Relaxed structures from a DFT study of Tc on Zr's site in ZrO2 (P21/c)

They can include metastable forms and reference structures, such as a clean host or a free molecule. Learned potentials proposed many of the starting structures, and made any amorphous part.

A periodic cell (O96TcZr47, charge +1, net moment 2 μB), relaxed in HSE06:
144
Lattice="-4.2653 -10.3944 -5.2491 4.2653 -10.3944 5.2491 -11.1837 5.1972 5.2491" pbc="T T T"
Zr -3.374 -10.167 -3.729
O -4.933 -9.051 -2.756
O -4.464 -11.725 -2.545
O -4.476 -6.52 -2.497
O -2.604 -14.698 -1.836
O -7.748 -9.491 -1.838
O -2.607 -9.488 -1.845
O -2.592 -4.276 -1.845
Zr -6.048 -10.61 -1.533
Zr -6.048 -5.412 -1.52
Zr -3.804 -13.212 -1.106
Zr -8.957 -8.013 -1.099
Zr -3.804 -8.007 -1.096
O -2.103 -17.295 -0.793
O -7.25 -12.089 -0.787
O -2.092 -12.097 -0.795
O -12.408 -6.893 -0.787
O -7.255 -6.886 -0.78
O -2.097 -6.888 -0.781
O -0.285 -19.593 -0.166
O -5.372 -14.333 -0.124
O -0.218 -14.332 -0.123
O -10.531 -9.127 -0.121
O -5.368 -9.126 -0.124
O -0.229 -9.129 -0.117
O -10.535 -3.93 -0.124
O -5.359 -3.923 -0.128
O -0.228 -3.915 -0.129
O -4.912 -11.658 0.105
O -10.074 -6.46 0.121
O -4.921 -6.456 0.13
O -3.044 -13.889 0.78
O -8.194 -8.7 0.782
O -3.029 -8.694 0.788
O -13.389 -3.481 0.783
O -8.189 -3.511 0.775
O -3.03 -3.466 0.761
Zr -1.355 -17.968 1.103
Zr -6.487 -12.771 1.095
Zr -1.345 -12.773 1.097
Zr -11.641 -7.572 1.1
Zr -6.491 -7.573 1.103
Zr -1.33 -7.573 1.099
Zr -11.651 -2.376 1.09
Zr -6.49 -2.382 1.098
Zr -1.342 -2.362 1.085
Zr -4.248 -15.37 1.522
Zr 0.896 -15.377 1.526
Zr -9.397 -10.174 1.52
Zr -4.245 -10.171 1.521
Zr 0.905 -10.191 1.531
Zr -9.4 -4.975 1.526
Zr -4.241 -4.967 1.522
Zr 0.895 -4.973 1.528
Zr -4.254 0.216 1.529
O -2.54 -16.49 1.838
O -7.695 -11.295 1.838
O -2.531 -11.285 1.837
O -12.856 -6.086 1.824
O -2.538 -6.087 1.829
O -7.697 -0.912 1.846
O -2.547 -0.898 1.839
O -7.708 -6.113 1.862
O -5.82 -14.259 2.499
O -0.663 -14.246 2.505
O -10.971 -9.07 2.5
O -5.812 -9.058 2.503
O -0.575 -9.064 2.524
O -10.976 -3.862 2.498
O -5.819 -3.863 2.504
O -0.669 -3.852 2.497
O -5.82 1.332 2.505
O -5.368 -16.923 2.739
O -10.521 -11.764 2.736
O -5.359 -11.727 2.739
O -0.201 -11.72 2.749
O -10.526 -6.534 2.748
O -0.214 -6.532 2.748
O -10.518 -1.334 2.745
O -5.361 -1.333 2.746
O -5.363 -6.522 2.755
O -8.64 -14.684 3.399
O -3.484 -14.685 3.401
O -8.635 -9.483 3.411
O -3.47 -9.48 3.401
O -8.638 -4.287 3.408
O -3.481 -4.285 3.398
O -8.637 0.894 3.416
O 1.797 -9.554 3.47
Zr -6.934 -15.811 3.72
Zr -12.08 -10.615 3.715
Zr -6.939 -10.621 3.72
Zr -1.786 -10.617 3.731
Zr -12.09 -5.409 3.719
Zr -6.936 -5.413 3.73
Zr -1.782 -5.415 3.719
Zr -12.083 -0.216 3.724
Zr -6.931 -0.224 3.729
Zr -9.863 -13.234 4.146
Zr -4.694 -13.215 4.146
Zr 0.463 -13.198 4.132
Zr -4.687 -8.014 4.149
Zr -9.847 -2.818 4.148
Zr -9.833 2.372 4.147
Zr -9.843 -8.014 4.151
Zr 0.473 -8.006 4.172
Zr -4.689 -2.814 4.151
O 2.202 -12.013 4.435
O -8.151 -12.098 4.458
O -2.99 -12.087 4.465
O -8.164 -6.854 4.517
O -2.988 -6.886 4.467
O -8.143 -1.705 4.477
O -6.268 -9.125 5.128
O -1.11 -9.131 5.125
O -6.263 -3.932 5.143
O -11.007 4.001 5.254
O -10.965 -11.68 5.369
O -5.814 -11.66 5.368
O -0.653 -11.66 5.369
O -10.943 -6.454 5.387
O -5.807 -6.471 5.394
O -0.638 -6.478 5.361
O -10.953 -1.258 5.372
O -5.809 -1.265 5.37
O -9.081 -8.683 6.044
O -3.926 -8.706 6.03
O 1.207 -8.684 6.04
O -3.929 -3.501 6.034
O -9.104 1.727 6.04
O -9.081 -3.521 6.052
Zr -7.368 -7.6 6.348
Zr -2.225 -7.581 6.346
Zr -7.388 -2.386 6.349
Zr -5.126 -10.185 6.772
Zr -5.131 -4.973 6.777
O -8.579 -11.286 7.087
O -3.451 -6.115 7.095
O -8.581 -0.895 7.082
O -8.543 -6.096 7.213
O -6.683 -9.047 7.749
O -6.765 -3.931 7.793
O -6.304 -6.489 8.037
Tc -7.807 -5.429 8.941

A periodic cell (O96TcZr47, net moment 3 μB), relaxed in HSE06:
144
Lattice="-4.2653 -10.3944 -5.2491 4.2653 -10.3944 5.2491 -11.1837 5.1972 5.2491" pbc="T T T"
Zr -3.373 -10.219 -3.738
O -4.934 -9.059 -2.757
O -4.493 -11.712 -2.457
O -4.472 -6.526 -2.503
O -2.587 -4.281 -1.852
O -2.601 -14.701 -1.833
O -7.755 -9.487 -1.839
O -2.607 -9.508 -1.833
Zr -6.057 -10.612 -1.513
Zr -6.033 -5.407 -1.523
Zr -3.809 -13.216 -1.096
Zr -8.95 -8.01 -1.098
Zr -3.803 -8.024 -1.111
O -2.103 -17.306 -0.792
O -7.262 -12.087 -0.774
O -2.097 -12.108 -0.79
O -12.39 -6.903 -0.789
O -7.245 -6.888 -0.785
O -2.104 -6.893 -0.795
O -0.245 -19.65 -0.166
O -5.379 -14.33 -0.119
O -0.219 -14.344 -0.122
O -10.512 -9.13 -0.125
O -5.374 -9.125 -0.123
O -0.244 -9.13 -0.126
O -0.226 -3.957 -0.122
O -10.532 -3.937 -0.123
O -5.35 -3.909 -0.136
O -4.928 -11.662 0.141
O -10.063 -6.462 0.12
O -4.917 -6.447 0.122
O -3.017 -3.463 0.745
O -3.046 -13.894 0.792
O -8.188 -8.697 0.79
O -3.052 -8.686 0.789
O -13.372 -3.505 0.786
O -8.191 -3.502 0.782
Zr -1.349 -17.992 1.098
Zr -6.495 -12.778 1.105
Zr -1.344 -12.779 1.099
Zr -11.634 -7.589 1.094
Zr -6.483 -7.569 1.1
Zr -1.354 -7.56 1.094
Zr -11.657 -2.385 1.091
Zr -6.484 -2.377 1.091
Zr -1.3 -2.336 1.093
Zr -4.245 -15.376 1.531
Zr 0.896 -15.38 1.524
Zr -9.394 -10.18 1.523
Zr -4.252 -10.173 1.527
Zr 0.842 -10.157 1.496
Zr -9.4 -4.98 1.525
Zr 0.901 -4.972 1.521
Zr -4.237 -4.945 1.503
Zr -4.246 0.219 1.525
O -2.535 -16.496 1.836
O -7.695 -11.299 1.845
O -2.539 -11.289 1.834
O -12.814 -6.097 1.84
O -7.695 -6.1 1.843
O -2.542 -6.07 1.822
O -7.693 -0.899 1.831
O -2.544 -0.892 1.845
O -5.818 -14.262 2.505
O -0.654 -14.244 2.502
O -10.963 -9.077 2.503
O -5.82 -9.059 2.506
O -0.671 -9.047 2.5
O -10.97 -3.865 2.501
O -5.818 -3.859 2.494
O -0.656 -3.845 2.502
O -5.821 1.337 2.5
O -5.368 -16.923 2.743
O -10.517 -11.763 2.739
O -0.206 -11.709 2.738
O -10.498 -6.542 2.749
O -5.358 -6.523 2.749
O -0.226 -6.521 2.747
O -10.518 -1.333 2.744
O -5.365 -1.331 2.741
O -5.366 -11.731 2.755
O -8.65 -14.693 3.395
O -3.482 -14.692 3.41
O -8.638 -9.501 3.417
O -3.488 -9.493 3.411
O 1.643 -9.49 3.406
O -8.637 -4.297 3.408
O -3.48 -4.272 3.389
O -8.64 0.903 3.407
Zr -6.937 -15.817 3.724
Zr -12.081 -10.629 3.718
Zr -6.942 -10.629 3.733
Zr -1.787 -10.613 3.726
Zr -12.088 -5.425 3.712
Zr -6.935 -5.419 3.723
Zr -1.789 -5.402 3.717
Zr -12.077 -0.22 3.723
Zr -6.942 -0.206 3.717
Zr 0.516 -13.171 4.136
Zr -9.836 -8.021 4.149
Zr -4.694 -8.015 4.146
Zr -9.848 -2.818 4.142
Zr -4.697 -2.812 4.15
Zr -9.873 -13.257 4.161
Zr -4.694 -13.217 4.152
Zr 0.44 -7.992 4.16
Zr -9.868 2.407 4.176
O 2.255 -11.997 4.42
O -8.153 -12.111 4.46
O -2.988 -12.091 4.459
O -8.136 -6.893 4.479
O -2.988 -6.887 4.455
O -8.144 -1.699 4.457
O -6.269 -9.129 5.134
O -1.124 -9.124 5.123
O -6.263 -3.938 5.127
O -10.964 -11.694 5.37
O -5.815 -11.664 5.373
O -0.647 -11.649 5.362
O -10.957 -6.462 5.369
O -5.805 -6.474 5.388
O -0.653 -6.463 5.369
O -10.955 -1.276 5.371
O -5.814 -1.264 5.367
O -10.814 3.787 5.526
O -9.081 -8.686 6.044
O -3.931 -8.695 6.028
O 1.2 -8.683 6.035
O -9.094 -3.507 6.027
O -3.936 -3.507 6.033
O -9.039 1.653 6.028
Zr -2.229 -7.58 6.346
Zr -7.392 -2.373 6.332
Zr -7.367 -7.595 6.358
Zr -5.13 -10.174 6.782
Zr -5.139 -4.989 6.778
O -8.58 -11.291 7.08
O -8.598 -6.081 7.087
O -3.442 -6.105 7.087
O -8.588 -0.915 7.092
O -6.78 -3.892 7.748
O -6.699 -9.049 7.755
O -6.293 -6.49 8.039
Tc -7.906 -5.322 8.762

A periodic cell (O96TcZr47, charge -1, net moment 2 μB), relaxed in HSE06:
144
Lattice="-4.2653 -10.3944 -5.2491 4.2653 -10.3944 5.2491 -11.1837 5.1972 5.2491" pbc="T T T"
Zr -3.378 -10.209 -3.737
O -4.939 -9.061 -2.736
O -4.494 -11.711 -2.462
O -4.472 -6.533 -2.504
O -2.602 -14.691 -1.834
O -7.761 -9.491 -1.829
O -2.605 -9.504 -1.832
O -2.599 -4.302 -1.839
Zr -6.057 -10.612 -1.511
Zr -6.031 -5.405 -1.527
Zr -3.812 -13.212 -1.099
Zr -8.953 -8.009 -1.094
Zr -3.806 -8.024 -1.106
O -2.102 -17.292 -0.783
O -7.262 -12.09 -0.775
O -2.101 -12.1 -0.786
O -12.383 -6.907 -0.793
O -7.244 -6.891 -0.785
O -2.102 -6.903 -0.795
O -0.238 -19.589 -0.111
O -5.381 -14.322 -0.122
O -0.224 -14.336 -0.121
O -10.515 -9.131 -0.122
O -5.381 -9.125 -0.115
O -0.236 -9.129 -0.121
O -0.229 -3.953 -0.123
O -10.527 -3.937 -0.122
O -5.363 -3.916 -0.125
O -4.929 -11.659 0.14
O -10.062 -6.462 0.125
O -4.916 -6.451 0.119
O -3.048 -13.891 0.791
O -8.193 -8.69 0.797
O -3.058 -8.688 0.793
O -13.349 -3.517 0.786
O -8.195 -3.496 0.79
O -3.03 -3.477 0.774
Zr -1.337 -17.997 1.093
Zr -6.5 -12.78 1.106
Zr -1.341 -12.776 1.103
Zr -11.641 -7.585 1.096
Zr -6.485 -7.57 1.099
Zr -1.351 -7.566 1.097
Zr -11.656 -2.385 1.091
Zr -6.484 -2.377 1.094
Zr -1.317 -2.331 1.077
Zr -4.241 -15.377 1.53
Zr 0.897 -15.375 1.526
Zr -9.4 -10.177 1.53
Zr -4.256 -10.175 1.533
Zr 0.869 -10.154 1.528
Zr -9.401 -4.979 1.528
Zr -4.244 -4.953 1.509
Zr 0.899 -4.966 1.521
Zr -4.248 0.224 1.526
O -2.534 -16.489 1.838
O -7.695 -11.291 1.843
O -2.549 -11.295 1.838
O -12.816 -6.095 1.843
O -7.692 -6.093 1.838
O -2.543 -6.076 1.825
O -7.694 -0.892 1.829
O -2.551 -0.888 1.856
O -5.813 -14.259 2.505
O -0.66 -14.251 2.498
O -10.964 -9.065 2.505
O -5.824 -9.058 2.509
O -0.71 -9.053 2.491
O -10.969 -3.864 2.504
O -5.82 -3.86 2.499
O -0.66 -3.849 2.502
O -5.823 1.34 2.503
O -5.358 -16.924 2.75
O -10.515 -11.738 2.749
O -0.216 -11.715 2.74
O -5.359 -6.527 2.74
O -0.223 -6.525 2.744
O -10.515 -1.335 2.745
O -5.369 -1.332 2.747
O -5.37 -11.73 2.757
O -10.497 -6.534 2.754
O -8.639 -14.696 3.404
O -3.482 -14.692 3.417
O -8.641 -9.501 3.423
O -3.497 -9.503 3.419
O 1.597 -9.468 3.4
O -8.637 -4.3 3.412
O -3.488 -4.287 3.404
O -8.645 0.905 3.408
Zr -6.936 -15.816 3.721
Zr -12.083 -10.625 3.725
Zr -6.946 -10.629 3.737
Zr -1.784 -10.611 3.726
Zr -12.084 -5.422 3.721
Zr -6.932 -5.42 3.723
Zr -1.784 -5.406 3.719
Zr -12.078 -0.22 3.725
Zr -6.946 -0.206 3.72
Zr -4.696 -8.014 4.149
Zr 0.451 -8.013 4.149
Zr -9.844 -2.819 4.149
Zr -9.882 -13.267 4.16
Zr -4.692 -13.215 4.154
Zr 0.528 -13.166 4.153
Zr -9.836 -8.015 4.158
Zr -4.697 -2.817 4.156
Zr -9.877 2.421 4.16
O -2.984 -6.898 4.447
O -8.151 -12.111 4.46
O -2.989 -12.093 4.461
O 2.203 -12.04 4.459
O -8.131 -6.9 4.468
O -8.142 -1.697 4.454
O -6.266 -9.133 5.136
O -1.128 -9.125 5.128
O -6.264 -3.937 5.124
O -10.956 -11.679 5.373
O -5.813 -11.664 5.375
O -0.658 -11.648 5.371
O -10.957 -6.462 5.374
O -5.8 -6.467 5.359
O -0.664 -6.449 5.375
O -10.954 -1.272 5.371
O -5.812 -1.262 5.373
O -10.82 3.804 5.509
O -9.083 -8.686 6.05
O -3.936 -8.685 6.035
O 1.198 -8.676 6.049
O -9.086 -3.499 6.027
O -3.938 -3.497 6.039
O -9.044 1.661 6.029
Zr -2.227 -7.572 6.345
Zr -7.384 -2.371 6.346
Zr -7.361 -7.579 6.367
Zr -5.134 -10.17 6.784
Zr -5.153 -4.993 6.788
O -8.58 -11.295 7.081
O -8.576 -6.082 7.065
O -3.416 -6.083 7.075
O -8.587 -0.908 7.094
O -6.735 -3.849 7.733
O -6.715 -9.063 7.758
O -6.196 -6.53 7.969
Tc -7.877 -5.332 8.777

A periodic cell (O96TcZr47, charge +1, net moment 2 μB), relaxed in DD-r2SCAN (20.6% exact exchange):
144
Lattice="-4.2734 -10.3983 -5.2344 4.2734 -10.3983 5.2344 -11.1317 5.1992 5.2344" pbc="T T T"
Zr -3.382 -10.177 -3.717
O -4.939 -9.054 -2.741
O -4.456 -11.734 -2.541
O -4.467 -6.527 -2.495
O -2.624 -14.729 -1.808
O -7.753 -9.519 -1.811
O -2.628 -9.518 -1.817
O -2.61 -4.301 -1.818
Zr -6.038 -10.61 -1.526
Zr -6.038 -5.41 -1.515
Zr -3.802 -13.213 -1.102
Zr -8.94 -8.013 -1.094
Zr -3.801 -8.007 -1.091
O -2.085 -17.325 -0.809
O -7.218 -12.118 -0.802
O -2.074 -12.128 -0.812
O -12.361 -6.921 -0.804
O -7.223 -6.914 -0.796
O -2.08 -6.916 -0.798
O -0.296 -19.604 -0.159
O -5.368 -14.341 -0.115
O -0.229 -14.34 -0.115
O -10.512 -9.133 -0.112
O -5.364 -9.133 -0.116
O -0.238 -9.136 -0.108
O -10.516 -3.934 -0.115
O -5.355 -3.928 -0.12
O -0.238 -3.92 -0.121
O -4.893 -11.661 0.101
O -10.041 -6.461 0.116
O -4.902 -6.458 0.125
O -3.052 -13.871 0.8
O -8.187 -8.682 0.801
O -3.038 -8.675 0.808
O -13.369 -3.458 0.804
O -8.183 -3.49 0.795
O -3.036 -3.449 0.779
Zr -1.347 -17.982 1.101
Zr -6.465 -12.782 1.094
Zr -1.338 -12.784 1.096
Zr -11.605 -7.581 1.099
Zr -6.47 -7.583 1.101
Zr -1.324 -7.583 1.099
Zr -11.615 -2.384 1.09
Zr -6.468 -2.39 1.097
Zr -1.336 -2.369 1.085
Zr -4.234 -15.383 1.52
Zr 0.896 -15.388 1.523
Zr -9.369 -10.184 1.518
Zr -4.231 -10.181 1.519
Zr 0.904 -10.2 1.53
Zr -9.372 -4.984 1.523
Zr -4.226 -4.976 1.52
Zr 0.894 -4.981 1.525
Zr -4.239 0.21 1.526
O -2.511 -16.474 1.813
O -7.652 -11.277 1.816
O -2.501 -11.266 1.812
O -12.796 -6.064 1.799
O -7.665 -6.095 1.839
O -2.509 -6.068 1.806
O -7.654 -0.889 1.823
O -2.519 -0.878 1.818
O -5.804 -14.264 2.5
O -0.662 -14.251 2.506
O -10.941 -9.072 2.502
O -5.797 -9.061 2.505
O -0.576 -9.07 2.525
O -10.946 -3.862 2.5
O -5.803 -3.864 2.505
O -0.668 -3.853 2.498
O -5.804 1.333 2.506
O -5.337 -16.933 2.727
O -10.475 -11.771 2.724
O -5.328 -11.734 2.727
O -0.185 -11.729 2.738
O -10.481 -6.539 2.736
O -5.333 -6.528 2.743
O -0.198 -6.539 2.736
O -10.473 -1.338 2.732
O -5.331 -1.337 2.734
O -8.622 -14.715 3.414
O -3.48 -14.716 3.413
O -8.617 -9.51 3.424
O -3.469 -9.51 3.415
O -8.619 -4.312 3.419
O -3.477 -4.311 3.411
O -8.62 0.868 3.429
O 1.788 -9.575 3.479
Zr -6.901 -15.813 3.712
Zr -12.033 -10.614 3.708
Zr -6.906 -10.62 3.712
Zr -1.768 -10.617 3.723
Zr -12.042 -5.407 3.711
Zr -6.902 -5.41 3.721
Zr -1.763 -5.413 3.711
Zr -12.035 -0.212 3.715
Zr -6.898 -0.221 3.721
Zr -9.822 -13.234 4.136
Zr -4.669 -13.217 4.136
Zr 0.473 -13.2 4.123
Zr -9.804 -8.012 4.142
Zr -4.662 -8.013 4.14
Zr -9.807 -2.815 4.138
Zr -4.664 -2.811 4.142
Zr -9.792 2.376 4.136
Zr 0.486 -8.007 4.16
O -8.097 -12.127 4.427
O -2.95 -12.117 4.433
O 2.223 -12.039 4.407
O -2.948 -6.914 4.437
O -8.088 -1.73 4.447
O -8.111 -6.879 4.488
O -6.241 -9.132 5.122
O -1.096 -9.138 5.118
O -6.235 -3.936 5.136
O -10.952 4.004 5.237
O -10.909 -11.682 5.35
O -5.772 -11.664 5.348
O -0.626 -11.663 5.35
O -0.612 -6.478 5.342
O -10.887 -6.455 5.367
O -5.766 -6.473 5.375
O -10.897 -1.258 5.353
O -5.767 -1.265 5.351
O -9.053 -8.663 6.05
O -3.911 -8.687 6.037
O 1.209 -8.666 6.045
O -3.915 -3.479 6.041
O -9.078 1.754 6.047
O -9.05 -3.502 6.056
Zr -7.325 -7.608 6.334
Zr -2.195 -7.59 6.331
Zr -7.344 -2.393 6.334
Zr -5.09 -10.195 6.755
Zr -5.094 -4.981 6.761
O -8.513 -11.267 7.048
O -8.514 -0.872 7.042
O -3.399 -6.095 7.057
O -8.48 -6.08 7.18
O -6.645 -9.05 7.735
O -6.726 -3.93 7.779
O -6.25 -6.495 8.011
Tc -7.75 -5.431 8.918

A periodic cell (O96TcZr47, net moment 3 μB), relaxed in DD-r2SCAN (20.6% exact exchange):
144
Lattice="-4.2734 -10.3983 -5.2344 4.2734 -10.3983 5.2344 -11.1317 5.1992 5.2344" pbc="T T T"
Zr -3.382 -10.227 -3.726
O -4.941 -9.062 -2.739
O -4.484 -11.72 -2.457
O -4.463 -6.533 -2.501
O -2.621 -14.732 -1.805
O -7.759 -9.516 -1.812
O -2.626 -9.534 -1.806
O -2.605 -4.305 -1.825
Zr -6.045 -10.612 -1.507
Zr -6.023 -5.406 -1.519
Zr -3.806 -13.216 -1.091
Zr -8.933 -8.01 -1.093
Zr -3.801 -8.022 -1.106
O -2.084 -17.339 -0.809
O -7.23 -12.116 -0.788
O -2.079 -12.137 -0.806
O -12.344 -6.93 -0.805
O -7.213 -6.916 -0.801
O -2.086 -6.92 -0.81
O -0.256 -19.655 -0.154
O -0.229 -14.35 -0.114
O -5.373 -14.338 -0.11
O -10.493 -9.137 -0.117
O -5.369 -9.132 -0.114
O -0.253 -9.135 -0.118
O -0.236 -3.958 -0.114
O -10.512 -3.941 -0.114
O -5.346 -3.915 -0.127
O -4.907 -11.666 0.135
O -10.029 -6.463 0.115
O -4.897 -6.449 0.117
O -3.053 -13.876 0.812
O -8.181 -8.679 0.809
O -3.059 -8.667 0.809
O -13.35 -3.483 0.806
O -8.183 -3.482 0.801
O -3.023 -3.447 0.763
Zr -1.34 -18.007 1.094
Zr -6.473 -12.789 1.105
Zr -1.336 -12.79 1.098
Zr -11.597 -7.597 1.093
Zr -6.462 -7.579 1.098
Zr -1.346 -7.57 1.093
Zr -11.621 -2.392 1.09
Zr -6.463 -2.385 1.089
Zr -1.294 -2.343 1.091
Zr -4.229 -15.389 1.528
Zr 0.897 -15.391 1.52
Zr -9.366 -10.19 1.521
Zr -4.238 -10.183 1.525
Zr 0.843 -10.167 1.494
Zr -9.371 -4.988 1.522
Zr -4.223 -4.955 1.501
Zr 0.9 -4.981 1.519
Zr -4.231 0.212 1.523
O -2.505 -16.482 1.811
O -7.651 -11.28 1.822
O -2.509 -11.27 1.809
O -12.759 -6.076 1.816
O -7.651 -6.08 1.82
O -2.512 -6.052 1.8
O -7.649 -0.877 1.807
O -2.517 -0.874 1.826
O -5.801 -14.266 2.506
O -0.653 -14.25 2.503
O -10.933 -9.079 2.504
O -5.803 -9.061 2.508
O -0.668 -9.051 2.501
O -10.939 -3.865 2.501
O -5.801 -3.86 2.495
O -0.654 -3.846 2.503
O -5.804 1.338 2.5
O -5.336 -16.933 2.731
O -10.47 -11.768 2.727
O -5.334 -11.738 2.742
O -0.191 -11.718 2.727
O -10.454 -6.547 2.736
O -5.327 -6.528 2.736
O -0.209 -6.528 2.735
O -10.472 -1.337 2.731
O -5.334 -1.335 2.73
O -8.629 -14.721 3.408
O -3.477 -14.723 3.422
O -8.619 -9.527 3.429
O -3.484 -9.521 3.423
O 1.637 -9.515 3.415
O -8.618 -4.322 3.419
O -3.476 -4.298 3.402
O -8.621 0.878 3.418
Zr -6.903 -15.819 3.715
Zr -12.033 -10.628 3.71
Zr -6.908 -10.628 3.724
Zr -1.768 -10.614 3.718
Zr -12.041 -5.422 3.703
Zr -6.901 -5.416 3.714
Zr -1.769 -5.401 3.709
Zr -12.029 -0.215 3.715
Zr -6.908 -0.203 3.709
Zr -4.668 -13.218 4.142
Zr 0.525 -13.174 4.127
Zr -9.796 -8.019 4.14
Zr -4.668 -8.013 4.137
Zr 0.453 -7.992 4.149
Zr -9.807 -2.815 4.132
Zr -4.671 -2.809 4.141
Zr -9.831 -13.256 4.151
Zr -9.825 2.411 4.163
O -8.098 -12.138 4.43
O -2.947 -12.121 4.428
O 2.27 -12.02 4.396
O -2.948 -6.913 4.425
O -8.089 -1.723 4.427
O -8.083 -6.916 4.451
O -6.241 -9.136 5.128
O -1.109 -9.131 5.116
O -6.234 -3.942 5.121
O -0.621 -11.654 5.343
O -10.9 -6.462 5.349
O -0.626 -6.464 5.35
O -5.771 -1.263 5.348
O -10.907 -11.694 5.35
O -5.772 -11.667 5.353
O -5.764 -6.474 5.369
O -10.897 -1.274 5.352
O -10.765 3.797 5.497
O -9.052 -8.667 6.048
O -3.915 -8.676 6.033
O 1.203 -8.667 6.039
O -9.061 -3.489 6.03
O -3.922 -3.485 6.04
O -9.009 1.676 6.033
Zr -7.323 -7.603 6.343
Zr -2.199 -7.588 6.33
Zr -7.347 -2.38 6.317
Zr -5.093 -10.184 6.764
Zr -5.102 -4.996 6.762
O -8.513 -11.272 7.041
O -3.39 -6.085 7.049
O -8.534 -6.065 7.056
O -8.522 -0.894 7.055
O -6.659 -9.051 7.741
O -6.738 -3.889 7.735
O -6.238 -6.495 8.011
Tc -7.851 -5.325 8.745

A periodic cell (O96TcZr47, charge -1, net moment 2 μB), relaxed in DD-r2SCAN (20.6% exact exchange):
144
Lattice="-4.2734 -10.3983 -5.2344 4.2734 -10.3983 5.2344 -11.1317 5.1992 5.2344" pbc="T T T"
Zr -3.385 -10.218 -3.729
O -4.944 -9.065 -2.723
O -4.484 -11.719 -2.463
O -4.462 -6.54 -2.504
O -2.62 -14.722 -1.809
O -7.764 -9.52 -1.804
O -2.623 -9.532 -1.807
O -2.617 -4.328 -1.814
Zr -6.045 -10.613 -1.507
Zr -6.019 -5.404 -1.523
Zr -3.808 -13.213 -1.096
Zr -8.933 -8.009 -1.092
Zr -3.802 -8.023 -1.103
O -2.083 -17.324 -0.801
O -7.228 -12.12 -0.791
O -2.081 -12.13 -0.804
O -12.335 -6.935 -0.811
O -7.21 -6.919 -0.804
O -2.083 -6.93 -0.813
O -0.245 -19.599 -0.106
O -5.373 -14.331 -0.115
O -0.232 -14.344 -0.115
O -10.493 -9.138 -0.116
O -5.374 -9.133 -0.108
O -0.243 -9.135 -0.115
O -0.236 -3.956 -0.116
O -10.506 -3.942 -0.116
O -5.357 -3.922 -0.119
O -4.908 -11.663 0.133
O -10.027 -6.463 0.118
O -4.894 -6.454 0.111
O -3.053 -13.874 0.809
O -8.184 -8.672 0.815
O -3.064 -8.669 0.811
O -13.326 -3.494 0.804
O -8.187 -3.476 0.807
O -3.036 -3.46 0.791
Zr -1.328 -18.012 1.089
Zr -6.476 -12.791 1.103
Zr -1.331 -12.787 1.1
Zr -11.603 -7.593 1.093
Zr -6.462 -7.58 1.096
Zr -1.342 -7.576 1.094
Zr -11.618 -2.392 1.088
Zr -6.461 -2.386 1.091
Zr -1.31 -2.338 1.074
Zr -4.224 -15.389 1.524
Zr 0.899 -15.387 1.521
Zr -9.37 -10.187 1.526
Zr -4.24 -10.185 1.528
Zr 0.872 -10.164 1.524
Zr -9.371 -4.987 1.523
Zr -4.228 -4.964 1.505
Zr 0.9 -4.976 1.516
Zr -4.232 0.216 1.522
O -2.504 -16.475 1.812
O -7.649 -11.272 1.817
O -2.519 -11.277 1.812
O -12.759 -6.076 1.817
O -7.647 -6.074 1.812
O -2.512 -6.058 1.8
O -7.648 -0.871 1.803
O -2.523 -0.87 1.835
O -5.794 -14.264 2.504
O -0.657 -14.257 2.497
O -10.932 -9.067 2.505
O -5.806 -9.061 2.508
O -0.705 -9.056 2.49
O -10.936 -3.865 2.502
O -5.801 -3.861 2.498
O -0.657 -3.85 2.501
O -5.804 1.341 2.501
O -5.326 -16.935 2.735
O -10.467 -11.742 2.735
O -5.337 -11.738 2.742
O -0.199 -11.725 2.727
O -10.451 -6.54 2.739
O -5.327 -6.533 2.725
O -0.205 -6.532 2.73
O -10.468 -1.339 2.731
O -5.337 -1.336 2.734
O -8.617 -14.725 3.415
O -3.477 -14.724 3.427
O -8.621 -9.527 3.433
O -3.492 -9.532 3.429
O 1.591 -9.493 3.405
O -8.617 -4.325 3.42
O -3.482 -4.314 3.414
O -8.624 0.88 3.417
Zr -6.901 -15.818 3.711
Zr -12.034 -10.625 3.715
Zr -6.91 -10.628 3.726
Zr -1.764 -10.612 3.716
Zr -12.036 -5.419 3.71
Zr -6.897 -5.417 3.712
Zr -1.763 -5.405 3.708
Zr -12.029 -0.216 3.715
Zr -6.91 -0.203 3.709
Zr -9.838 -13.265 4.147
Zr -4.665 -13.216 4.141
Zr 0.537 -13.169 4.141
Zr -9.795 -8.013 4.146
Zr -4.668 -8.013 4.137
Zr 0.465 -8.014 4.137
Zr -9.802 -2.816 4.136
Zr -4.67 -2.814 4.144
Zr -9.832 2.423 4.147
O -8.095 -12.138 4.427
O -2.947 -12.124 4.427
O 2.22 -12.065 4.434
O -8.076 -6.925 4.437
O -2.943 -6.925 4.415
O -8.085 -1.722 4.42
O -6.236 -9.139 5.127
O -1.112 -9.132 5.119
O -6.234 -3.941 5.114
O -5.757 -6.467 5.338
O -10.896 -1.271 5.349
O -10.898 -11.681 5.351
O -5.769 -11.667 5.353
O -0.631 -11.653 5.35
O -10.898 -6.463 5.353
O -0.634 -6.451 5.353
O -5.768 -1.262 5.352
O -10.768 3.812 5.48
O -3.919 -8.666 6.038
O -9.052 -3.481 6.026
O -3.921 -3.476 6.042
O -9.011 1.681 6.031
O -9.051 -8.667 6.052
O 1.202 -8.661 6.05
Zr -7.315 -7.588 6.349
Zr -2.195 -7.581 6.327
Zr -7.336 -2.378 6.328
Zr -5.095 -10.181 6.764
Zr -5.114 -5 6.769
O -8.511 -11.276 7.041
O -8.508 -6.065 7.029
O -3.363 -6.064 7.035
O -8.519 -0.888 7.055
O -6.674 -9.066 7.742
O -6.688 -3.845 7.716
O -6.141 -6.539 7.941
Tc -7.819 -5.336 8.756
